Relaxed crystal structures

NaAlH4 (Imma), relaxed in r2SCAN:
{"group": "Imma", "cell": {"a": 5.614, "b": 7.451, "c": 7.24}, "sites": [["Na", "4a", 0, 0, 0], ["Al", "4e", 0, 0.25, 0.4312], ["H", "8h", 0, 0.0705, 0.3044], ["H", "8i", 0.2453, 0.25, 0.5503]]}

KAlH4 (Pnma), relaxed in r2SCAN:
{"group": "Pnma", "cell": {"a": 8.789, "b": 5.701, "c": 7.271}, "sites": [["K", "4c", 0.1771, 0.25, 0.1635], ["Al", "4c", 0.5687, 0.25, 0.8189], ["H", "4c", 0.4072, 0.25, 0.9264], ["H", "4c", 0.7126, 0.25, 0.9585], ["H", "8d", 0.5803, 0.0198, 0.6873]]}

LiGaH4 (Pnma), relaxed in r2SCAN:
{"group": "Pnma", "cell": {"a": 7.115, "b": 5.702, "c": 8.219}, "sites": [["Li", "4c", 0.2314, 0.25, 0.046], ["Ga", "4c", 0.3032, 0.25, 0.4194], ["H", "4c", 0.3745, 0.25, 0.2371], ["H", "4c", 0.4814, 0.25, 0.5351], ["H", "8d", 0.1793, 1.0256, 0.452]]}

BeH2 (Pnma), relaxed in r2SCAN:
{"group": "Pnma", "cell": {"a": 7.479, "b": 4.478, "c": 6.949}, "sites": [["Be", "4c", 0.1269, 0.25, 0.1732], ["Be", "4c", 0.7968, 0.25, 0.0207], ["H", "4c", 0.939, 0.25, 0.1526], ["H", "4c", 0.1306, 0.25, 0.3785], ["H", "8d", 0.2193, -0.0006, 0.1019]]}

MgBeH4 (Pnma), relaxed in r2SCAN:
{"group": "Pnma", "cell": {"a": 6.68, "b": 5.084, "c": 6.945}, "sites": [["Mg", "4c", 0.1877, 0.25, 0.0952], ["Be", "4c", 0.3072, 0.25, 0.4588], ["H", "4c", 0.4112, 0.25, 0.2776], ["H", "4c", 0.4609, 0.25, 0.596], ["H", "8d", 0.1876, 0.0233, 0.4599]]}

MgBeH4 (Pnma), relaxed in r2SCAN:
{"group": "Pnma", "cell": {"a": 8.868, "b": 5.498, "c": 4.437}, "sites": [["Mg", "4c", 0.2147, 0.25, 0.0843], ["Be", "4c", 0.4133, 0.25, 0.6431], ["H", "4c", 0.0676, 0.25, 0.7878], ["H", "4c", 0.3857, 0.25, 0.3327], ["H", "8d", 0.158, 0.5467, 0.2931]]}

LiAlH4 (Pnma), relaxed in r2SCAN:
{"group": "Pnma", "cell": {"a": 10.02, "b": 5.817, "c": 4.694}, "sites": [["Li", "4c", 0.219, 0.25, 0.0748], ["Al", "4c", 0.407, 0.25, 0.6189], ["H", "4c", 0.0657, 0.25, 0.8252], ["H", "4c", 0.3785, 0.25, 0.2821], ["H", "8d", 0.1659, 0.5327, 0.2744]]}

LiAlH4 (Pnma), relaxed in r2SCAN:
{"group": "Pnma", "cell": {"a": 10.337, "b": 5.035, "c": 4.364}, "sites": [["Li", "4c", 0.4329, 0.25, 0.1349], ["Al", "4c", 0.2449, 0.25, 0.5796], ["H", "4c", 0.393, 0.25, 0.7247], ["H", "4c", 0.1038, 0.25, 0.4028], ["H", "8d", 0.3074, 0.0106, 0.3129]]}

NaCoH4 (Imma), relaxed in r2SCAN:
{"group": "Imma", "cell": {"a": 4.278, "b": 10.026, "c": 4.244}, "sites": [["Na", "4e", 0, 0.25, 0.4871], ["Co", "4a", 0, 0, 0], ["H", "8g", 0.25, 0.0472, 0.25], ["H", "8h", 0, 0.1501, 0.9514]]}

MgBeH4 (Pnma), relaxed in HSEsol:
{"group": "Pnma", "cell": {"a": 8.668, "b": 5.474, "c": 4.35}, "sites": [["Mg", "4c", 0.2098, 0.25, 0.0994], ["Be", "4c", 0.4165, 0.25, 0.6572], ["H", "4c", 0.0743, 0.25, 0.7679], ["H", "4c", 0.3923, 0.25, 0.3381], ["H", "8d", 0.1552, 0.5459, 0.3102]]}

MgBeH4 (Pnma), relaxed in r2SCAN:
{"group": "Pnma", "cell": {"a": 7.983, "b": 6.313, "c": 4.336}, "sites": [["Mg", "4a", 0, 0, 0], ["Be", "4c", 0.1778, 0.25, 0.4764], ["H", "4c", 0.1209, 0.25, 0.7937], ["H", "4c", 0.3585, 0.25, 0.4492], ["H", "8d", 0.1273, 0.0594, 0.3415]]}

MgBeH4 (I41/a), relaxed in r2SCAN:
{"group": "I4_1/a", "origin": 2, "cell": {"a": 4.228, "c": 10.111}, "sites": [["Mg", "4a", 0, 0.25, 0.125], ["Be", "4b", 0, 0.25, 0.625], ["H", "16f", 0.1487, -0.0071, 0.6973]]}
